Relaxed point defects in BLiBe2O4 (I-42m)

Each is one defect in a periodic cell, named by the atoms that it adds and removes. Nearby atoms may have rearranged, and its site needn't be the most stable one. Unless it was free, the lattice is the bulk crystal's, which may come from another functional.

One O vacancy (B16Be32Li16O63), relaxed in HSE06:
127
Lattice="0 -7.9051 -7.0665 -7.9051 -7.9051 -14.133 0 15.8103 0" pbc="T T T"
Be -7.903 -5.928 -19.432
Be -7.897 -1.966 -19.434
O -6.779 -13.024 -18.588
O -6.764 -9.046 -18.561
O -6.76 -5.094 -18.562
O -6.756 -1.141 -18.559
Li -7.904 -11.858 -17.67
B -5.931 -9.879 -17.666
Li -7.903 -7.903 -17.662
Li -7.903 -3.952 -17.669
B -5.943 1.962 -17.682
O -6.765 -10.712 -16.771
O -6.76 -6.76 -16.775
O -6.759 -2.812 -16.769
O -6.767 1.138 -16.776
Be -5.931 -11.859 -15.907
Be -7.903 -9.866 -15.885
Be -5.933 -7.901 -15.89
Be -7.901 -5.933 -15.89
Be -5.926 -3.962 -15.888
Be -7.903 -1.977 -15.901
Be -5.929 -0.001 -15.898
O -4.787 -11.027 -15.035
O -7.058 -8.72 -15.013
O -4.797 -7.066 -15.01
O -7.066 -4.797 -15.01
O -4.786 -3.118 -15.023
O -7.071 -0.834 -15.026
O -4.785 0.834 -15.028
O -7.071 3.12 -15.028
Li -5.93 -9.88 -14.142
B -3.954 -7.906 -14.133
B -7.843 -7.843 -14.075
Li -6.004 -6.004 -14.052
B -3.955 -3.955 -14.131
Li -5.929 -1.975 -14.13
Li -5.928 1.977 -14.132
B -7.902 3.956 -14.13
O -4.783 -8.749 -13.241
O -4.794 -4.794 -13.243
O -7.076 -3.119 -13.238
O -4.785 -0.831 -13.238
O -7.071 0.834 -13.24
O -4.784 3.121 -13.241
O -7.066 4.788 -13.238
Be -3.955 -5.932 -12.376
Be -5.932 -3.955 -12.376
Be -3.953 -1.976 -12.367
Be -5.928 0.002 -12.365
Be -3.952 1.979 -12.366
Be -5.926 3.953 -12.366
Be -3.947 5.923 -12.364
Be -5.927 7.861 -12.374
O -2.809 -9.048 -11.491
O -5.118 -6.779 -11.522
O -2.813 -5.1 -11.496
O -5.1 -2.813 -11.496
O -2.806 -1.139 -11.499
O -5.094 1.145 -11.495
O -2.811 2.815 -11.489
O -5.091 5.094 -11.489
Li -3.953 -7.904 -10.603
Li -3.954 -3.954 -10.605
Li -3.952 0.002 -10.602
B -5.928 1.977 -10.599
B -1.98 1.984 -10.592
Li -3.952 3.953 -10.588
B -5.921 5.925 -10.592
B -1.974 5.931 -10.594
O -2.807 -6.765 -9.704
O -5.104 -5.104 -9.728
O -2.809 -2.809 -9.711
O -5.095 -1.14 -9.709
O -2.812 1.146 -9.702
O -5.095 2.81 -9.703
O -2.807 5.098 -9.7
O -5.091 6.763 -9.701
Be -1.96 -7.903 -8.818
Be -3.954 -5.931 -8.84
Be -1.975 -3.955 -8.839
Be -3.955 -1.975 -8.839
Be -1.977 0.002 -8.834
Be -3.962 1.979 -8.821
Be -1.974 3.959 -8.824
Be -3.946 5.931 -8.824
O -3.122 -4.787 -7.968
O -0.831 -3.122 -7.965
O -3.122 -0.831 -7.965
O -0.834 0.834 -7.96
O -3.118 3.119 -7.957
O -0.832 4.794 -7.951
O -3.111 7.073 -7.951
O -0.815 -7.058 -7.946
Li -1.975 -5.93 -7.075
B -3.953 -3.953 -7.072
Li -1.976 -1.976 -7.075
Li -1.975 1.976 -7.064
B -3.95 7.908 -7.064
Li -1.958 5.947 -7.041
O -0.844 -4.783 -6.174
O -3.118 -3.118 -6.177
O -0.835 -0.835 -6.174
O -3.119 0.83 -6.172
O -0.831 3.12 -6.172
O -3.121 4.784 -6.17
O -3.117 8.744 -6.171
O -0.797 7.108 -6.147
Be -0.002 -1.975 -5.299
Be -1.975 -0.002 -5.299
Be -1.976 3.952 -5.3
Be -1.966 7.913 -5.301
Be -0.044 9.884 -5.308
Be -1.982 11.863 -5.297
O -1.143 -2.809 -4.424
O -1.141 1.141 -4.428
O -1.139 5.099 -4.433
O -1.141 9.054 -4.426
B -1.974 1.974 -3.533
B -1.974 5.931 -3.538
Li -0.001 7.904 -3.542
O -1.139 -1.139 -2.634
O -1.14 2.81 -2.642
O -1.141 6.764 -2.641
O -1.142 10.719 -2.635
Be -0.001 9.881 -1.765
B 0 3.951 0
B 0 7.905 0
